Hf3Ti5C4S2O2 (Pm)

Hf3Ti5C4S2O2 was modelled from Zr4C2NO (R-3m; itself a constructed crystal) by replacing N by S, then replacing 37.5% of the Zr by Hf in an ordered pattern, then replacing Zr by Ti.

We optimised the atoms and lattice with plane-wave PBEsol in Quantum ESPRESSO, keeping the symmetry. For comparison we relaxed it with the machine-learned potential MACE-MPA-0.

Computing times, on virtual CPUs of a shared Intel Xeon server
Method | k-points | One run
PBEsol (Quantum ESPRESSO) | 9×5×3 | 4.7 min on 16 CPUs
r2SCAN (VASP) | 9×5×3 | not given
MACE-MPA-0 | n/a | under 1 s on 1 CPU
PBEsol+DMFT (w2dynamics) | 12×6×4 | not given
One run is the wall time to compute the 16-atom cell from scratch, at fixed geometry with those k-points, plus any analysis of its bands, orbitals and charges, which differs between methods. DMFT's k-points and times are for primitive cells, which can have fewer atoms, and one run covers its bands and all the iterations of its loop.

The formation energy's elemental references include diamond-cubic C and the S8 molecule. The density of states is a broadened average over interpolated bands, and can be 20% or more from the value at the Fermi level itself.

Property | PBEsol | MACE-MPA-0
Formation energy (eV/atom) | −1.550 | −1.511
Volume per atom (Å³) | 11.97 | 12.33
Bulk modulus (GPa) | n/a | 184
Density of states within 0.4 eV of E_F (states/eV per atom) | 0.38 | n/a

It has no band gap in PBEsol, and the states at the Fermi level are mainly Ti d. Dynamical mean-field theory (PBEsol+DMFT in w2dynamics; U = 4.6 eV and J = 0.57 eV on Ti d; a static U of 8 eV on O p and 3 eV on S p) describes the paramagnet at 600 K. Such results depend on U and J, and some true Mott insulators stay metals. The paramagnet is a Fermi liquid. It has a mass enhancement of 1.1 and no large unscreened d moment.

At 0 K, MACE-MPA-0 finds no imaginary vibration in a supercell of 32 atoms.

The crystal is monoclinic (Pm). Its primitive cell in fractional coordinates:
a, b, c = 3.188, 5.504, 11.077 Å; α, β, γ = 99.72°, 90°, 90°
C 0 0.7348 0.2262
C 0.5 0.2475 0.225
C 0 0.2596 0.7713
C 0.5 0.7565 0.7721
S 0.5 0.0005 0.4982
S 0 0.4986 0.4986
O 0 0.007 0.0021
O 0.5 0.4928 0.0028
Hf 0 0.8871 0.6603
Hf 0 0.1122 0.3358
Hf 0 0.6303 0.8857
Ti 0.5 0.3882 0.6698
Ti 0.5 0.609 0.3277
Ti 0.5 0.1282 0.8726
Ti 0.5 0.8757 0.127
Ti 0 0.3718 0.1248